Relaxed structures: R-3m B6O(10-11) on Pnnm RuAs2(010)

2 cells of B6O(10-11) on 3 of RuAs2(010), with [1-210] along [100]; the film is strained by +2.7% and +1.0% in the plane and −0.4% along its normal. The learned potential PET-MAD placed the film on the substrate, for up to three pairs of terminations. DFT then relaxed up to 6 Å on each side of the interface, with the rest of the substrate held and the rest of the film rigid, and the same atoms of each slab alone.

The interface (48 As, 96 B, 16 O and 24 Ru atoms), relaxed in r2SCAN+rVV10:
184
Lattice="0 5.4274 0 -8.975 0 0 0 0 56" pbc="T T F"
As -8.973 4.524 7.576
As -5.981 4.524 7.576
As -2.989 4.524 7.576
Ru -7.478 2.789 8.52
Ru -4.487 2.789 8.52
Ru -1.495 2.789 8.52
As -8.968 0.959 9.233
As -5.976 0.959 9.233
As -2.985 0.959 9.233
As -7.473 3.649 10.701
As -4.481 3.649 10.701
As -1.489 3.649 10.701
Ru -8.969 0.01 11.515
Ru -5.977 0.01 11.515
Ru -2.985 0.01 11.515
As -7.473 1.773 12.344
As -4.481 1.773 12.344
As -1.49 1.773 12.344
As -5.983 4.502 13.774
As -2.992 4.502 13.774
As 0 4.502 13.774
Ru -7.479 2.714 14.601
Ru -4.487 2.714 14.601
Ru -1.496 2.714 14.601
As -5.983 0.925 15.428
As -2.992 0.925 15.428
As 0 0.925 15.428
As -7.479 3.639 16.87
As -4.487 3.639 16.87
As -1.496 3.639 16.87
Ru -5.983 0 17.697
Ru -2.992 0 17.697
Ru 0 0 17.697
As -7.479 1.789 18.524
As -4.487 1.789 18.524
As -1.496 1.789 18.524
As -5.983 4.502 19.967
As -2.992 4.502 19.967
As 0 4.502 19.967
Ru -7.479 2.714 20.794
Ru -4.487 2.714 20.794
Ru -1.496 2.714 20.794
As -5.983 0.925 21.621
As -2.992 0.925 21.621
As 0 0.925 21.621
As -7.479 3.639 23.063
As -4.487 3.639 23.063
As -1.496 3.639 23.063
Ru -5.983 0 23.89
Ru -2.992 0 23.89
Ru 0 0 23.89
As -7.479 1.789 24.717
As -4.487 1.789 24.717
As -1.496 1.789 24.717
As -5.977 4.502 26.143
As -0.01 4.502 26.143
As -2.993 4.493 26.155
Ru -7.481 2.724 26.975
Ru -4.497 2.721 26.982
Ru -1.491 2.721 26.982
As -5.97 0.923 27.799
As -2.994 0.907 27.81
As -0.019 0.923 27.799
As -4.508 3.683 29.248
As -1.484 3.681 29.25
As -7.484 3.797 29.186
Ru -2.996 0.016 30.034
Ru -8.963 0.037 30.148
Ru -6.005 0.038 30.148
As -7.484 1.824 30.515
As -4.505 1.804 30.758
As -1.488 1.801 30.76
O -7.487 2.277 32.334
O -3.002 5.019 32.306
B -8.404 5.037 32.401
B -6.574 5.037 32.4
B -3.888 2.277 32.588
B -2.119 2.276 32.59
B -7.484 3.622 32.988
B -3 3.771 33.025
B -3.002 0.812 33.095
B -7.487 0.988 33.072
B -5.974 0.473 33.889
B -0.026 0.474 33.899
B -4.516 3.204 33.929
B -1.485 3.2 33.92
B -5.976 4.119 33.861
B -0.021 4.115 33.873
B -4.514 1.385 33.962
B -1.489 1.387 33.953
B -3.016 0.865 34.824
B -7.498 1.002 34.792
B -7.494 3.59 34.758
B -3.013 3.724 34.791
B -2.112 2.299 35.334
B -8.436 5.002 35.343
B -6.593 5.006 35.304
B -3.944 2.301 35.373
O -7.427 2.3 35.534
O -2.961 5.004 35.568
O -1.349 2.296 36.605
O -5.837 5.01 36.605
B -6.687 2.296 36.834
B -4.849 2.296 36.796
B -2.2 5.01 36.834
B -0.362 5.01 36.796
B -5.779 0.872 37.367
B -1.296 1.008 37.368
B -1.292 3.585 37.367
B -5.784 3.721 37.368
B -8.773 0.48 38.23
B -4.287 1.397 38.232
B -4.286 3.194 38.23
B -8.775 4.111 38.232
B -2.822 0.475 38.253
B -7.307 1.394 38.251
B -7.31 3.189 38.253
B -2.819 4.108 38.251
B -5.811 0.869 39.118
B -1.329 1.003 39.118
B -1.323 3.583 39.118
B -5.816 3.716 39.118
B -6.75 2.29 39.685
B -4.906 2.294 39.651
B -2.263 5.004 39.685
B -0.419 5.008 39.651
O -1.267 2.293 39.879
O -5.755 5.006 39.879
O -4.142 2.296 40.937
O -8.629 5.01 40.937
B -7.642 2.296 41.128
B -3.154 5.01 41.128
B -0.504 2.296 41.166
B -4.992 5.01 41.166
B -8.572 0.872 41.7
B -4.088 1.008 41.7
B -4.084 3.585 41.7
B -8.576 3.721 41.7
B -5.615 0.475 42.585
B -2.591 0.48 42.562
B -7.08 1.397 42.564
B -1.124 1.394 42.583
B -7.078 3.194 42.562
B -1.127 3.189 42.585
B -5.612 4.108 42.583
B -2.592 4.111 42.564
B -8.603 0.869 43.45
B -4.121 1.003 43.45
B -4.116 3.583 43.45
B -8.608 3.716 43.45
B -7.699 2.294 43.983
B -0.568 2.29 44.017
B -5.055 5.004 44.017
B -3.211 5.008 43.983
O -4.059 2.293 44.211
O -8.547 5.006 44.211
O -6.937 2.293 45.256
O -2.45 5.007 45.256
B -3.29 2.293 45.494
B -1.472 2.294 45.457
B -7.777 5.007 45.494
B -5.959 5.007 45.457
B -2.39 0.865 46.011
B -6.879 1.008 46.011
B -6.878 3.579 46.011
B -2.391 3.721 46.011
B -8.419 0.486 46.896
B -5.369 0.49 46.885
B -3.932 1.389 46.897
B -0.883 1.386 46.887
B -3.932 3.2 46.896
B -0.882 3.203 46.885
B -8.42 4.102 46.897
B -5.37 4.1 46.887
B -2.404 0.79 47.772
B -6.892 1.081 47.774
B -6.891 3.504 47.772
B -2.405 3.795 47.774
B -3.204 2.294 48.175
B -1.595 2.296 48.186
B -7.691 5.007 48.175
B -6.083 5.009 48.186
O -6.893 2.293 48.48
O -2.406 5.007 48.48

The strained slab of R-3m B6O(10-11) alone (96 B and 16 O atoms), relaxed in r2SCAN+rVV10:
112
Lattice="0 5.4274 0 -8.975 0 0 0 0 30.24" pbc="T T F"
O -7.498 2.329 7.005
O -3.01 5.043 7.005
B -2.199 2.329 7.347
B -6.686 5.043 7.347
B -3.812 2.329 7.353
B -8.299 5.043 7.353
B -3 0.819 7.727
B -7.488 1.126 7.727
B -7.488 3.533 7.727
B -3.001 3.84 7.727
B -5.991 0.527 8.613
B -0.017 0.529 8.63
B -4.504 1.415 8.629
B -1.503 1.418 8.613
B -4.505 3.243 8.63
B -1.503 3.241 8.613
B -5.991 4.132 8.613
B -0.017 4.128 8.629
B -3.016 0.889 9.501
B -7.504 1.054 9.502
B -7.503 3.603 9.501
B -3.016 3.768 9.502
B -2.111 2.329 10.03
B -6.599 5.043 10.03
B -3.952 2.329 10.062
B -8.44 5.042 10.062
O -7.448 2.329 10.276
O -2.96 5.042 10.276
O -1.353 2.329 11.317
O -5.84 5.043 11.317
B -6.691 2.329 11.546
B -4.853 2.329 11.508
B -2.203 5.043 11.546
B -0.365 5.043 11.508
B -5.783 0.904 12.079
B -1.3 1.04 12.079
B -1.295 3.618 12.079
B -5.787 3.754 12.079
B -8.777 0.513 12.942
B -4.291 1.43 12.944
B -4.289 3.227 12.942
B -8.778 4.143 12.944
B -2.826 0.507 12.964
B -7.31 1.427 12.963
B -7.313 3.221 12.964
B -2.823 4.141 12.963
B -5.814 0.902 13.83
B -1.332 1.035 13.83
B -1.327 3.615 13.83
B -5.82 3.749 13.83
B -6.754 2.323 14.396
B -4.91 2.327 14.363
B -2.266 5.037 14.396
B -0.422 5.041 14.363
O -1.271 2.325 14.59
O -5.758 5.039 14.59
O -4.145 2.329 15.649
O -8.633 5.043 15.649
B -7.645 2.329 15.84
B -3.158 5.043 15.84
B -0.508 2.329 15.878
B -4.995 5.043 15.878
B -8.575 0.904 16.411
B -4.092 1.04 16.411
B -4.088 3.618 16.411
B -8.579 3.754 16.411
B -5.618 0.507 17.296
B -2.594 0.513 17.274
B -7.083 1.43 17.276
B -1.128 1.427 17.295
B -7.082 3.227 17.274
B -1.131 3.221 17.296
B -5.615 4.141 17.295
B -2.596 4.143 17.276
B -8.607 0.902 18.162
B -4.125 1.035 18.162
B -4.119 3.615 18.162
B -8.612 3.749 18.162
B -7.702 2.327 18.695
B -0.571 2.323 18.728
B -5.059 5.037 18.728
B -3.215 5.041 18.695
O -4.063 2.325 18.922
O -8.55 5.039 18.922
O -6.941 2.326 19.968
O -2.453 5.039 19.968
B -3.293 2.326 20.206
B -1.475 2.326 20.168
B -7.781 5.04 20.206
B -5.963 5.04 20.168
B -2.394 0.897 20.723
B -6.882 1.04 20.722
B -6.881 3.611 20.723
B -2.395 3.754 20.722
B -8.423 0.519 21.607
B -5.373 0.522 21.597
B -3.936 1.421 21.609
B -0.886 1.419 21.598
B -3.935 3.233 21.607
B -0.885 3.236 21.597
B -8.423 4.135 21.609
B -5.374 4.132 21.598
B -2.407 0.823 22.484
B -6.896 1.114 22.485
B -6.895 3.537 22.484
B -2.408 3.828 22.485
B -3.208 2.326 22.887
B -1.599 2.328 22.898
B -7.695 5.04 22.887
B -6.086 5.042 22.898
O -6.897 2.326 23.192
O -2.409 5.04 23.192
